Relaxed surfaces of Fe13Ge2 (C2/m)

Miller indices refer to the conventional cell with roughly a = 18.4 Å, b = 4.1 Å, c = 4.8 Å, beta = 92.7°. A slab's termination, or an adsorbate's site, needn't be the most stable one. Unless it was free, the lattice is the bulk crystal's, which may come from another functional.

A (010) slab (78 Fe and 12 Ge atoms, net moment 206.6 μB), relaxed in r2SCAN:
90
Lattice="4.7562 0 0 -0.8075 18.4285 0 0 0 24.3364" pbc="T T F"
Ge 4.349 2.488 6.952
Ge -0.4 15.941 6.952
Fe 0 0 7.117
Fe 2.161 1.191 7.135
Fe 1.807 3.716 7.123
Fe 3.948 4.97 7.119
Fe 1.389 6.129 7.052
Fe 3.484 7.41 7.051
Fe 0.913 8.578 7.141
Fe 3.035 9.851 7.141
Fe 0.465 11.019 7.051
Fe 2.56 12.3 7.052
Fe 0.001 13.458 7.119
Fe 2.142 14.712 7.123
Fe 1.788 17.238 7.135
Fe 3.467 0.628 9.116
Fe 0.893 1.826 9.094
Fe 3.026 3.092 9.09
Fe 0.458 4.259 9.102
Fe 2.599 5.523 9.111
Ge 0.042 6.734 9.134
Fe 2.227 7.997 9.114
Fe -0.404 9.214 9.113
Fe 1.721 10.431 9.114
Ge 3.906 11.695 9.134
Fe 1.349 12.906 9.111
Fe 3.491 14.169 9.102
Fe 0.923 15.337 9.09
Fe 3.055 16.603 9.094
Fe 0.482 17.8 9.116
Fe 2.136 1.206 11.144
Ge 4.324 2.481 11.128
Fe 1.778 3.697 11.147
Fe 2.17 14.732 11.147
Ge -0.375 15.947 11.128
Fe 1.813 17.222 11.144
Fe 0 0 11.155
Fe 3.916 4.961 11.152
Fe 1.351 6.118 11.157
Fe 3.461 7.396 11.16
Fe 0.894 8.587 11.155
Fe 3.054 9.842 11.155
Fe 0.488 11.032 11.16
Fe 2.597 12.31 11.157
Fe 0.032 13.468 11.152
Fe 3.458 0.628 13.181
Fe 0.891 1.818 13.177
Fe 3.001 3.096 13.18
Fe 0.436 4.253 13.184
Fe 2.574 5.517 13.189
Ge 0.029 6.733 13.209
Fe 2.217 8.008 13.193
Fe -0.404 9.214 13.181
Fe 1.732 10.421 13.193
Ge 3.92 11.696 13.209
Fe 1.375 12.911 13.189
Fe 3.513 14.175 13.184
Fe 0.948 15.332 13.18
Fe 3.057 16.611 13.177
Fe 0.491 17.801 13.181
Fe 0 0 15.223
Fe 2.125 1.217 15.223
Ge 4.31 2.48 15.202
Fe 1.753 3.692 15.226
Fe 3.895 4.955 15.234
Fe 1.326 6.122 15.246
Fe 3.459 7.389 15.243
Fe 0.886 8.586 15.221
Fe 3.063 9.843 15.221
Fe 0.49 11.04 15.243
Fe 2.622 12.306 15.246
Fe 0.054 13.474 15.234
Fe 2.195 14.737 15.226
Ge -0.361 15.948 15.202
Fe 1.824 17.212 15.223
Fe 3.439 0.636 17.195
Fe 0.405 4.244 17.217
Fe 2.546 5.498 17.213
Fe 2.192 8.024 17.202
Fe -0.404 9.214 17.219
Fe 1.757 10.405 17.202
Fe 1.403 12.93 17.213
Fe 3.544 14.184 17.217
Fe 0.51 17.792 17.195
Fe 0.869 1.805 17.286
Fe 2.964 3.085 17.284
Fe 0.985 15.343 17.284
Fe 3.08 16.624 17.286
Ge 0.004 6.726 17.385
Ge 3.945 11.702 17.385

A (112) slab (78 Fe and 12 Ge atoms, net moment 207.2 μB), relaxed in r2SCAN:
90
Lattice="9.4425 0 0 1.5583 9.3164 0 0 0 24.3579" pbc="T T F"
Ge 2.195 1.934 6.976
Ge 4.145 6.2 6.982
Fe 6.973 0.595 7.088
Fe 4.593 1.198 7.134
Fe 9.235 2.58 7.062
Fe 4.392 3.681 7.146
Fe 8.944 4.993 7.076
Fe 6.559 5.543 7.122
Fe 1.77 6.943 7.108
Fe 6.366 8.059 7.132
Fe 9.421 0.066 7.153
Fe 6.813 3.09 7.153
Fe 1.932 4.452 7.165
Fe 8.796 7.467 7.156
Fe 3.945 8.727 7.185
Fe 3.473 0.306 9.118
Fe 1.091 0.947 9.14
Ge 8.114 1.618 9.149
Fe 5.677 2.193 9.096
Fe 0.861 3.408 9.11
Fe 7.887 4.105 9.132
Fe 5.446 4.656 9.087
Fe 3.072 5.284 9.146
Fe 7.66 6.549 9.095
Fe 5.256 7.159 9.141
Fe 2.843 7.78 9.146
Fe 9.873 8.422 9.124
Fe 7.455 9.021 9.123
Fe 3.276 2.819 9.154
Ge 10.101 5.914 9.165
Fe 9.394 0.022 11.148
Fe 2.151 1.918 11.138
Fe 6.771 3.075 11.144
Fe 1.931 4.374 11.144
Ge 6.562 5.573 11.15
Fe 4.14 6.265 11.142
Fe 7.001 0.611 11.178
Ge 4.573 1.291 11.159
Fe 9.212 2.525 11.205
Fe 4.362 3.797 11.17
Fe 8.987 4.968 11.189
Fe 1.754 6.885 11.21
Fe 8.769 7.465 11.16
Fe 6.347 8.089 11.154
Fe 3.939 8.74 11.176
Fe 7.423 9.017 13.148
Fe 3.478 0.32 13.216
Ge 1.056 1.013 13.208
Fe 8.073 1.617 13.169
Fe 5.687 2.212 13.214
Fe 3.256 2.789 13.188
Fe 0.847 3.511 13.214
Fe 7.848 4.061 13.153
Fe 5.467 4.667 13.219
Ge 3.045 5.294 13.199
Fe 10.059 5.974 13.18
Fe 7.666 6.564 13.21
Fe 5.238 7.162 13.181
Fe 2.83 7.813 13.204
Fe 9.85 8.437 13.198
Ge 6.96 0.671 15.192
Fe 4.546 1.302 15.212
Fe 9.173 2.481 15.226
Fe 6.757 3.177 15.248
Fe 4.342 3.767 15.204
Ge 8.947 4.967 15.209
Fe 6.527 5.638 15.218
Fe 4.145 6.279 15.24
Fe 1.721 6.881 15.235
Fe 8.745 7.48 15.234
Fe 6.333 8.122 15.211
Fe 3.92 8.743 15.217
Fe 9.4 0.037 15.263
Fe 2.172 1.929 15.271
Fe 1.941 4.393 15.262
Fe 1.059 1.043 17.236
Fe 5.686 2.134 17.193
Fe 3.226 2.904 17.212
Fe 0.805 3.496 17.204
Fe 3.025 5.387 17.224
Fe 7.64 6.52 17.205
Fe 5.231 7.175 17.173
Fe 2.81 7.843 17.226
Fe 9.823 8.435 17.202
Fe 7.406 8.959 17.249
Fe 8.117 1.593 17.282
Fe 7.825 4.006 17.296
Fe 10.088 5.99 17.27
Ge 3.473 0.386 17.376
Ge 5.423 4.652 17.382

A (71-1) slab (78 Fe and 12 Ge atoms, net moment 207.4 μB), relaxed in r2SCAN:
90
Lattice="6.2655 0 0 2.9322 14.025 0 0 0 24.3788" pbc="T T F"
Ge 5.96 1.432 6.964
Fe 2.947 5.175 7.041
Ge 2.315 7.945 6.995
Fe 3.627 2.282 7.1
Fe 5.26 4.208 7.147
Fe 6.855 6.076 7.15
Fe 4.624 7.025 7.138
Fe 6.253 8.83 7.104
Fe 5.583 11.733 7.098
Fe 3.257 12.623 7.121
Fe 2.001 0.463 7.157
Fe 1.389 3.288 7.17
Fe 4.015 9.828 7.163
Fe 7.904 10.769 7.157
Fe 7.19 13.571 7.157
Fe 6.253 0.009 9.125
Fe 3.945 0.948 9.146
Fe 1.621 1.838 9.144
Ge 3.28 3.741 9.135
Fe 7.216 4.669 9.094
Fe 4.94 5.626 9.124
Fe 2.612 6.517 9.144
Fe 6.577 7.519 9.111
Fe 4.245 8.389 9.139
Fe 1.979 9.341 9.145
Fe 3.585 11.221 9.1
Fe 7.566 12.179 9.13
Fe 5.612 2.791 9.156
Ge 5.919 10.273 9.175
Fe 5.24 13.08 9.153
Ge 6.884 6.08 11.136
Fe 4.559 7.002 11.149
Fe 3.922 9.845 11.141
Fe 1.986 0.489 11.182
Fe 5.923 1.392 11.178
Fe 3.608 2.33 11.185
Fe 1.297 3.273 11.161
Fe 5.226 4.175 11.172
Fe 2.956 5.136 11.198
Fe 2.297 7.968 11.169
Fe 6.223 8.842 11.207
Fe 7.85 10.726 11.168
Fe 5.587 11.686 11.206
Ge 3.261 12.604 11.186
Fe 7.191 13.557 11.156
Fe 0.007 0 13.23
Ge 3.948 0.923 13.242
Fe 1.61 1.866 13.18
Fe 5.606 2.827 13.207
Fe 3.269 3.73 13.218
Fe 7.224 4.673 13.194
Fe 4.909 5.611 13.2
Fe 2.581 6.513 13.197
Fe 6.573 7.471 13.222
Ge 4.237 8.423 13.193
Fe 8.177 9.342 13.173
Fe 5.914 10.301 13.211
Fe 3.576 11.182 13.237
Fe 7.541 12.185 13.172
Fe 5.202 13.06 13.21
Fe 1.954 0.485 15.234
Ge 1.287 3.261 15.244
Fe 5.219 4.211 15.223
Fe 2.945 5.165 15.235
Fe 6.886 6.055 15.233
Fe 2.258 7.947 15.226
Fe 6.198 8.849 15.249
Ge 7.845 10.754 15.204
Fe 5.519 11.687 15.234
Fe 3.253 12.638 15.24
Fe 5.892 1.377 15.255
Fe 3.615 2.333 15.285
Fe 4.579 6.994 15.254
Fe 3.913 9.807 15.279
Fe 7.186 13.508 15.268
Fe 3.976 0.927 17.229
Fe 5.572 2.795 17.231
Fe 3.178 3.714 17.208
Fe 2.565 6.539 17.222
Fe 6.574 7.456 17.221
Fe 5.859 10.259 17.222
Fe 3.484 11.2 17.216
Fe 9.14 14.003 17.241
Fe 1.619 1.828 17.338
Fe 7.205 4.721 17.279
Fe 4.242 8.405 17.258
Fe 8.181 9.294 17.281
Fe 7.51 12.197 17.275
Ge 4.872 5.571 17.415
Ge 5.183 13.083 17.384

A (801) slab (78 Fe and 12 Ge atoms, net moment 205.7 μB), relaxed in r2SCAN:
90
Lattice="4.0785 0 0 2.0393 21.503 0 0 0 24.4238" pbc="T T F"
Ge 2.039 10.019 6.992
Ge 4.079 20.03 6.996
Fe 2.039 1.36 7.083
Fe 2.039 4.337 7.115
Fe 2.039 12.805 7.091
Fe 2.039 15.794 7.107
Fe 4.079 17.208 7.114
Fe 4.079 2.859 7.179
Fe 4.079 5.785 7.158
Fe 2.039 7.213 7.165
Fe 4.079 11.419 7.188
Fe 4.079 14.289 7.202
Fe 2.039 18.597 7.18
Fe 2.039 21.456 7.157
Fe 4.079 8.598 7.252
Fe 4.079 1.376 9.124
Fe 4.079 4.319 9.127
Fe 2.039 5.721 9.123
Fe 4.079 15.771 9.125
Fe 2.039 17.147 9.112
Fe 2.039 20.061 9.117
Ge 2.039 2.842 9.181
Fe 4.079 7.16 9.203
Fe 2.039 8.606 9.179
Fe 4.079 10.034 9.208
Fe 2.039 11.462 9.195
Fe 4.079 12.835 9.162
Ge 2.039 14.304 9.162
Fe 4.079 18.595 9.166
Fe 4.079 21.496 9.157
Fe 4.079 2.867 11.134
Fe 2.039 1.394 11.217
Fe 2.039 4.31 11.214
Fe 4.079 5.676 11.216
Ge 2.039 7.123 11.227
Fe 4.079 8.611 11.223
Fe 2.039 9.999 11.19
Fe 4.079 11.443 11.24
Fe 2.039 12.874 11.213
Fe 4.079 14.315 11.184
Fe 2.039 15.753 11.22
Fe 4.079 17.132 11.187
Ge 2.039 18.615 11.15
Fe 4.079 20.069 11.155
Fe 2.039 21.457 11.153
Ge 4.079 1.425 13.197
Fe 2.039 2.872 13.208
Fe 4.079 4.238 13.21
Fe 4.079 7.153 13.207
Fe 4.079 12.918 13.237
Fe 2.039 14.298 13.204
Fe 4.079 15.735 13.24
Fe 2.039 17.176 13.211
Fe 4.079 18.608 13.183
Fe 2.039 20.051 13.234
Fe 4.079 21.439 13.201
Fe 2.039 5.68 13.29
Fe 2.039 8.593 13.271
Fe 4.079 9.982 13.269
Ge 2.039 11.436 13.274
Fe 2.039 1.388 15.221
Ge 4.079 5.705 15.242
Fe 2.039 18.589 15.229
Fe 4.079 20.017 15.216
Fe 2.039 21.444 15.245
Fe 4.079 2.827 15.3
Fe 2.039 4.229 15.297
Fe 2.039 7.171 15.3
Fe 4.079 8.555 15.267
Fe 2.039 9.99 15.307
Fe 4.079 11.456 15.257
Fe 2.039 12.903 15.311
Fe 4.079 14.28 15.299
Ge 2.039 15.746 15.262
Fe 4.079 17.216 15.262
Fe 2.039 5.689 17.245
Fe 2.039 11.454 17.243
Fe 4.079 15.762 17.222
Fe 4.079 18.632 17.235
Fe 4.079 21.453 17.172
Fe 4.079 1.335 17.259
Fe 2.039 2.763 17.266
Fe 4.079 4.211 17.309
Fe 4.079 7.187 17.34
Fe 2.039 8.595 17.267
Fe 4.079 12.843 17.31
Fe 2.039 14.256 17.317
Fe 2.039 17.245 17.332
Ge 4.079 10.021 17.427
Ge 2.039 20.032 17.432

A (001) slab (78 Fe and 12 Ge atoms, net moment 206 μB), relaxed in r2SCAN:
90
Lattice="4.0785 0 0 0 18.4462 0 0 0 28.3951" pbc="T T F"
Fe 0 18.187 7.259
Ge 0 2.268 7.427
Ge 2.039 11.561 7.495
Fe 2.039 14.062 7.74
Fe 0 4.761 7.758
Fe 0 7.331 8.058
Fe 2.039 16.614 8.09
Fe 2.039 0.676 8.338
Fe 0 9.867 8.389
Fe 2.039 3.207 8.6
Fe 0 12.405 8.599
Fe 2.039 5.644 8.933
Fe 0 14.853 8.915
Fe 2.039 8.133 9.216
Fe 0 17.308 9.343
Fe 0 1.297 9.69
Fe 2.039 10.525 9.657
Fe 0 3.801 9.89
Fe 2.039 13.051 9.875
Fe 0 6.262 10.175
Fe 2.039 15.484 10.196
Fe 0 8.746 10.546
Fe 2.039 17.969 10.594
Fe 2.039 1.985 10.85
Fe 0 11.215 10.833
Fe 2.039 4.432 11.179
Fe 0 13.658 11.17
Ge 2.039 6.912 11.505
Ge 0 16.136 11.542
Fe 2.039 9.415 11.827
Fe 0 0.195 11.858
Ge 0 2.705 12.146
Ge 2.039 11.934 12.116
Fe 0 5.205 12.438
Fe 2.039 14.429 12.449
Fe 0 7.65 12.789
Fe 2.039 16.878 12.818
Fe 2.039 0.893 13.105
Fe 0 10.113 13.072
Fe 2.039 3.379 13.427
Fe 0 12.602 13.414
Fe 2.039 5.811 13.76
Fe 0 15.037 13.775
Fe 2.039 8.31 14.007
Fe 0 17.536 14.038
Fe 0 1.538 14.388
Fe 2.039 10.758 14.357
Fe 0 4.037 14.635
Fe 2.039 13.257 14.62
Fe 0 6.469 14.968
Fe 2.039 15.692 14.981
Fe 0 8.955 15.29
Fe 2.039 18.181 15.323
Fe 2.039 2.198 15.606
Fe 0 11.416 15.577
Fe 0 13.865 15.946
Fe 2.039 4.643 15.957
Ge 2.039 7.143 16.249
Ge 0 16.36 16.279
Fe 2.039 9.653 16.537
Fe 0 0.433 16.568
Ge 0 2.935 16.89
Ge 2.039 12.158 16.853
Fe 0 5.416 17.216
Fe 2.039 14.636 17.225
Fe 0 7.863 17.545
Fe 2.039 17.079 17.562
Fe 2.039 1.101 17.849
Fe 0 10.324 17.801
Fe 2.039 3.586 18.22
Fe 0 12.81 18.199
Fe 2.039 6.047 18.505
Fe 0 15.243 18.52
Fe 2.039 8.551 18.705
Fe 0 17.769 18.738
Fe 2.039 10.986 19.052
Fe 0 1.715 19.179
Fe 0 4.204 19.462
Fe 2.039 13.441 19.48
Fe 0 6.641 19.795
Fe 2.039 15.889 19.796
Fe 2.039 18.427 20.006
Fe 0 9.171 20.057
Fe 2.039 2.517 20.337
Fe 0 11.68 20.305
Fe 2.039 5.087 20.637
Fe 0 14.232 20.655
Ge 0 16.733 20.9
Ge 2.039 7.58 20.968
Fe 2.039 10.107 21.136

A (100) slab (26 Fe and 4 Ge atoms, net moment 68.5 μB), relaxed in r2SCAN with the first 16 atoms held:
30
Lattice="4.0785 0 0 0 4.7562 0 0 0 31.9" pbc="T T F"
Ge 2.039 3.917 11.372
Fe 0 2.601 11.98
Fe 2.039 1.369 12.585
Fe 0 0.036 13.138
Fe 2.039 3.509 13.85
Fe 0 2.176 14.403
Fe 2.039 0.944 15.008
Ge 0 4.384 15.616
Fe 2.039 3.057 16.284
Fe 0 1.813 16.894
Fe 2.039 0.49 17.474
Fe 0 3.949 18.101
Fe 2.039 2.651 18.728
Fe 0 1.328 19.309
Fe 2.039 0.085 19.918
Ge 0 3.514 20.587
Fe 0 3.475 7.24
Fe 2.039 2.08 7.689
Fe 0 0.94 8.342
Fe 2.039 4.314 8.751
Fe 0 3.057 9.533
Fe 2.039 1.72 10.104
Fe 0 0.481 10.726
Fe 2.039 2.193 21.202
Fe 0 0.96 21.822
Fe 2.039 4.384 22.31
Fe 0 3.095 23.155
Fe 2.039 1.734 23.618
Fe 0 0.556 24.237
Ge 2.039 3.968 24.706

A (20-1) slab (39 Fe and 6 Ge atoms, net moment 104.6 μB), relaxed in r2SCAN:
45
Lattice="4.0785 0 0 2.0393 10.1905 0 0 0 25.6511" pbc="T T F"
Ge 2.04 6.1 7.135
Fe 4.079 0.014 7.151
Fe 2.04 2.03 7.169
Fe 4.08 4.152 7.19
Fe 4.078 8.056 7.154
Fe 4.079 2.078 8.468
Fe 2.04 4.063 8.54
Fe 2.039 8.183 8.503
Fe 4.079 10.16 8.451
Fe 4.079 6.135 8.574
Fe 2.04 2.001 9.938
Fe 4.079 4.081 9.93
Ge 4.079 0.04 9.989
Fe 2.04 6.154 9.963
Fe 4.078 8.167 9.977
Fe 2.039 0.012 11.425
Fe 4.079 2.101 11.396
Ge 2.04 4.061 11.384
Fe 4.079 6.109 11.393
Fe 2.039 8.137 11.409
Fe 4.079 0.045 12.803
Fe 2.039 2.02 12.848
Fe 2.039 6.128 12.826
Fe 4.078 8.155 12.789
Fe 4.079 4.1 12.862
Fe 4.078 2.053 14.226
Fe 2.04 4.119 14.242
Fe 4.078 6.146 14.259
Ge 2.039 8.194 14.267
Fe 4.078 10.155 14.255
Fe 4.078 0.063 15.713
Ge 2.039 2.024 15.662
Fe 4.079 4.088 15.674
Fe 2.039 6.101 15.688
Fe 4.078 8.174 15.721
Fe 2.039 4.072 17.148
Fe 4.078 6.12 17.077
Fe 2.039 8.192 17.111
Fe 4.078 2.096 17.2
Fe 4.078 10.177 17.183
Fe 4.078 0.034 18.482
Fe 2.039 2.051 18.501
Fe 4.079 4.199 18.497
Ge 2.039 6.155 18.516
Fe 4.077 8.103 18.461

A (401) slab (52 Fe and 8 Ge atoms, net moment 138 μB), relaxed in r2SCAN with the first 22 atoms held:
60
Lattice="4.0785 0 0 2.0393 13.5364 0 0 0 26.9143" pbc="T T F"
Fe 4.079 6.226 11.207
Fe 2.039 0.095 11.381
Fe 2.039 7.552 11.607
Ge 4.079 1.474 11.832
Ge 4.079 8.979 12.021
Fe 2.039 2.901 12.246
Fe 2.039 10.357 12.472
Fe 4.079 4.227 12.646
Fe 4.079 11.671 12.866
Fe 2.039 5.591 13.121
Fe 2.039 13.024 13.369
Fe 4.079 6.968 13.545
Fe 2.039 0.912 13.721
Fe 2.039 8.346 13.969
Fe 4.079 2.265 14.224
Fe 4.079 9.71 14.444
Fe 2.039 3.58 14.619
Fe 2.039 11.036 14.844
Ge 4.079 4.958 15.07
Ge 4.079 12.463 15.258
Fe 2.039 6.385 15.483
Fe 4.079 0.305 15.709
Fe 4.079 0.128 7.237
Fe 4.079 7.58 7.453
Fe 2.039 1.5 7.564
Fe 2.039 8.913 7.781
Fe 4.079 2.771 8.009
Fe 4.079 10.139 8.204
Fe 2.039 4.057 8.459
Ge 2.039 11.514 8.563
Ge 4.079 5.42 8.743
Fe 4.079 12.961 8.892
Fe 2.039 6.865 9.1
Fe 4.079 0.769 9.441
Fe 4.079 8.195 9.666
Fe 2.039 2.115 9.918
Fe 2.039 9.548 10.146
Fe 4.079 3.491 10.343
Fe 4.079 10.982 10.481
Fe 2.039 4.878 10.734
Fe 2.039 12.326 10.981
Fe 4.079 7.702 15.888
Fe 2.039 1.609 16.124
Fe 2.039 9.055 16.362
Fe 4.079 2.963 16.558
Fe 4.079 10.452 16.754
Fe 2.039 4.362 16.95
Fe 2.039 11.843 17.183
Fe 4.079 5.725 17.424
Fe 4.079 13.229 17.783
Fe 2.039 7.038 18.005
Fe 4.079 1.063 18.073
Ge 4.079 8.487 18.343
Ge 2.039 2.332 18.621
Fe 2.039 9.894 18.636
Fe 4.079 3.741 18.84
Fe 4.079 11.13 19.068
Fe 2.039 4.961 19.312
Fe 2.039 12.495 19.417
Fe 4.079 6.31 19.64

A (111) slab (52 Fe and 8 Ge atoms, net moment 139 μB), relaxed in r2SCAN with the first 22 atoms held:
60
Lattice="6.2655 0 0 1.021 9.3905 0 0 0 26.0434" pbc="T T F"
Fe 2.617 3.221 10.882
Ge 2.307 5.703 11.099
Fe 1.977 8.196 11.3
Ge 0.625 1.299 11.502
Fe 6.581 3.782 11.719
Fe 6.237 6.227 11.899
Fe 5.93 8.676 12.111
Fe 4.564 1.763 12.297
Fe 4.241 4.193 12.493
Fe 3.966 6.683 12.741
Fe 3.598 9.113 12.897
Fe 2.302 2.212 13.146
Fe 1.979 4.643 13.342
Fe 1.634 7.12 13.527
Fe 0.305 0.178 13.739
Fe 6.227 2.624 13.92
Ge 5.917 5.106 14.137
Fe 5.587 7.599 14.338
Ge 4.236 0.702 14.54
Fe 3.926 3.185 14.757
Fe 3.582 5.63 14.937
Fe 3.275 8.079 15.149
Fe 1.307 3.227 7.199
Fe 0.978 5.652 7.327
Fe 6.945 8.208 7.564
Fe 5.662 1.32 7.748
Fe 5.321 3.816 7.91
Ge 4.894 6.313 7.948
Ge 3.28 1.922 8.344
Fe 4.651 8.801 8.3
Fe 2.947 4.406 8.664
Fe 2.65 6.886 8.776
Fe 2.308 9.289 9.056
Fe 0.972 2.339 9.288
Fe 0.633 4.782 9.479
Fe 6.621 7.252 9.696
Fe 5.231 0.313 9.87
Fe 4.94 2.806 10.11
Fe 4.631 5.25 10.285
Fe 4.282 7.716 10.479
Fe 2.962 0.785 10.676
Fe 1.905 1.153 15.357
Fe 1.583 3.597 15.535
Fe 1.315 6.084 15.786
Fe 0.974 8.531 15.934
Fe 5.905 1.628 16.164
Fe 5.558 4.08 16.387
Fe 5.265 6.561 16.533
Fe 4.937 8.995 16.734
Fe 3.576 1.994 16.984
Ge 3.192 4.425 17.282
Fe 2.968 6.954 17.381
Ge 1.632 0.06 17.696
Fe 1.193 2.57 17.742
Fe 0.883 5.09 18.003
Fe 6.906 7.526 18.135
Fe 5.486 0.623 18.284
Fe 5.223 3.126 18.492
Fe 4.885 5.698 18.715
Fe 4.652 8.111 18.834

A (110) slab (39 Fe and 6 Ge atoms, net moment 104.1 μB), relaxed in r2SCAN with the first 17 atoms held:
45
Lattice="4.7562 0 0 -0.4038 9.4372 0 0 0 25.8244" pbc="T T F"
Fe 2.579 4.063 10.79
Ge 0.031 5.248 11.052
Fe 2.216 6.496 11.328
Fe 4.352 7.675 11.589
Fe 1.732 8.853 11.85
Ge 4.321 0.664 12.126
Fe 1.773 1.849 12.388
Fe 3.913 3.083 12.662
Fe 1.348 4.214 12.912
Fe 3.46 5.46 13.188
Fe 0.894 6.622 13.445
Fe 3.055 7.846 13.716
Fe 0.488 9.008 13.973
Fe 3.004 0.817 14.249
Fe 0.44 1.947 14.499
Fe 2.579 3.182 14.772
Ge 0.031 4.366 15.034
Ge -0.058 6.168 7.203
Fe 2.229 7.261 7.457
Fe 4.318 8.572 7.673
Fe 2.158 0.224 7.908
Ge 4.303 1.587 8.051
Fe 1.787 2.695 8.444
Fe 3.943 4.001 8.592
Fe 1.394 5.096 8.889
Fe 3.458 6.326 9.264
Fe 0.898 7.503 9.48
Fe 3.053 8.728 9.753
Fe 0.885 0.466 9.979
Fe 3.014 1.704 10.253
Fe 0.439 2.844 10.485
Fe 2.221 5.606 15.34
Fe 4.36 6.789 15.595
Fe 1.733 7.99 15.856
Ge 3.923 9.222 16.074
Fe 1.775 0.983 16.376
Fe 3.909 2.211 16.609
Fe 1.314 3.353 16.973
Fe 3.472 4.564 17.247
Fe 0.921 5.786 17.435
Fe 3.071 7.013 17.669
Fe 0.497 8.176 17.979
Fe 3.027 0.002 18.255
Fe 0.475 1.203 18.393
Fe 2.754 2.402 18.653

A (40-1) slab (52 Fe and 8 Ge atoms, net moment 139.1 μB), relaxed in r2SCAN with the first 24 atoms held:
60
Lattice="4.0785 0 0 2.0393 12.9565 0 0 0 28.3271" pbc="T T F"
Fe 2.039 3.81 11.765
Ge 4.079 8.149 11.803
Fe 2.039 12.424 11.789
Fe 2.039 10.02 12.422
Fe 2.039 1.424 12.486
Fe 4.079 5.704 12.458
Fe 4.079 3.344 13.129
Fe 4.079 11.988 13.091
Fe 2.039 7.656 13.167
Fe 4.079 0.983 13.799
Fe 2.039 5.263 13.771
Fe 4.079 9.624 13.835
Fe 2.039 2.877 14.492
Fe 4.079 7.221 14.468
Ge 2.039 11.495 14.454
Fe 2.039 0.466 15.147
Ge 4.079 4.805 15.185
Fe 2.039 9.08 15.172
Fe 4.079 2.36 15.841
Fe 2.039 6.676 15.805
Fe 4.079 11.037 15.868
Fe 0 0 16.511
Fe 2.039 4.312 16.549
Fe 4.079 8.644 16.473
Fe 2.039 3.446 7.213
Fe 2.039 1.089 7.744
Ge 4.079 5.164 7.756
Fe 4.079 2.757 8.403
Fe 2.039 7.071 8.439
Ge 4.079 11.59 8.424
Fe 4.079 0.325 8.988
Fe 2.039 4.778 9.149
Fe 4.079 9.109 9.09
Fe 2.039 2.366 9.728
Fe 4.079 6.716 9.727
Fe 2.039 10.896 9.714
Fe 4.079 4.31 10.443
Fe 2.039 8.576 10.357
Fe 2.039 0.019 10.471
Ge 4.079 1.866 11.078
Fe 2.039 6.219 11.13
Fe 4.079 10.562 11.061
Fe 2.039 1.929 17.192
Fe 4.079 6.264 17.189
Fe 2.039 10.602 17.195
Ge 2.039 8.176 17.819
Fe 4.079 12.462 17.846
Fe 4.079 3.878 17.871
Fe 4.079 10.058 18.521
Fe 2.039 5.739 18.553
Ge 4.079 1.54 18.666
Fe 2.039 3.406 19.193
Fe 4.079 7.642 19.211
Fe 2.039 12.021 19.254
Fe 2.039 0.727 19.826
Fe 4.079 5.286 19.822
Fe 2.039 9.64 19.949
Fe 2.039 7.267 20.503
Fe 4.079 11.351 20.525
Fe 4.079 8.881 21.163

A (310) slab (52 Fe and 8 Ge atoms, net moment 139.1 μB), relaxed in r2SCAN with the first 21 atoms held:
60
Lattice="4.7562 0 0 -0.4038 11.0603 0 0 0 27.7539" pbc="T T F"
Fe 2.216 3.286 11.846
Fe 0.488 6.934 11.82
Fe 3.509 10.683 11.861
Fe 1.348 0.587 12.501
Fe 4.352 4.292 12.513
Fe 2.601 7.997 12.526
Fe 3.46 1.651 13.207
Fe 1.732 5.298 13.181
Fe 0.036 8.962 13.166
Fe 0.894 2.642 13.866
Ge 3.917 6.363 13.888
Fe 2.176 10.015 13.866
Ge -0.372 11.026 14.536
Fe 3.055 3.687 14.559
Fe 1.369 7.374 14.559
Fe 2.216 1.03 15.243
Fe 0.488 4.678 15.217
Fe 3.509 8.427 15.259
Fe 4.352 2.036 15.911
Fe 2.601 5.741 15.923
Fe 0.944 9.392 15.899
Fe 0.743 7.09 7.24
Fe 1.645 0.707 7.842
Ge 0.004 4.499 7.821
Fe 3.01 8.131 7.797
Fe 2.258 5.463 8.424
Fe 0.484 9.225 8.384
Fe 3.888 1.842 8.465
Fe 1.376 2.848 9.033
Fe 2.652 10.273 9.036
Fe 4.316 6.556 9.164
Fe 0.451 0.169 9.783
Fe 3.464 3.886 9.818
Fe 1.735 7.565 9.776
Fe 2.603 1.212 10.444
Fe 0.903 4.889 10.463
Ge 3.921 8.65 10.513
Ge 0.047 2.238 11.151
Fe 3.042 5.927 11.175
Fe 1.389 9.628 11.152
Fe 0.039 6.698 16.548
Fe 1.742 3.046 16.575
Fe 3.036 10.455 16.617
Fe 0.889 0.38 17.284
Ge 3.912 4.099 17.27
Fe 2.157 7.768 17.272
Ge 4.385 8.755 17.885
Fe 3.052 1.421 17.966
Fe 1.358 5.129 17.967
Fe 0.509 2.455 18.579
Fe 3.523 6.183 18.639
Fe 1.782 9.805 18.719
Fe 3.929 10.788 19.323
Fe 2.589 3.483 19.364
Fe 0.927 7.171 19.374
Fe 1.725 0.907 19.94
Fe 0.073 4.49 19.944
Fe 3.121 8.123 19.976
Ge 4.011 1.86 20.549
Fe 2.277 5.59 20.552
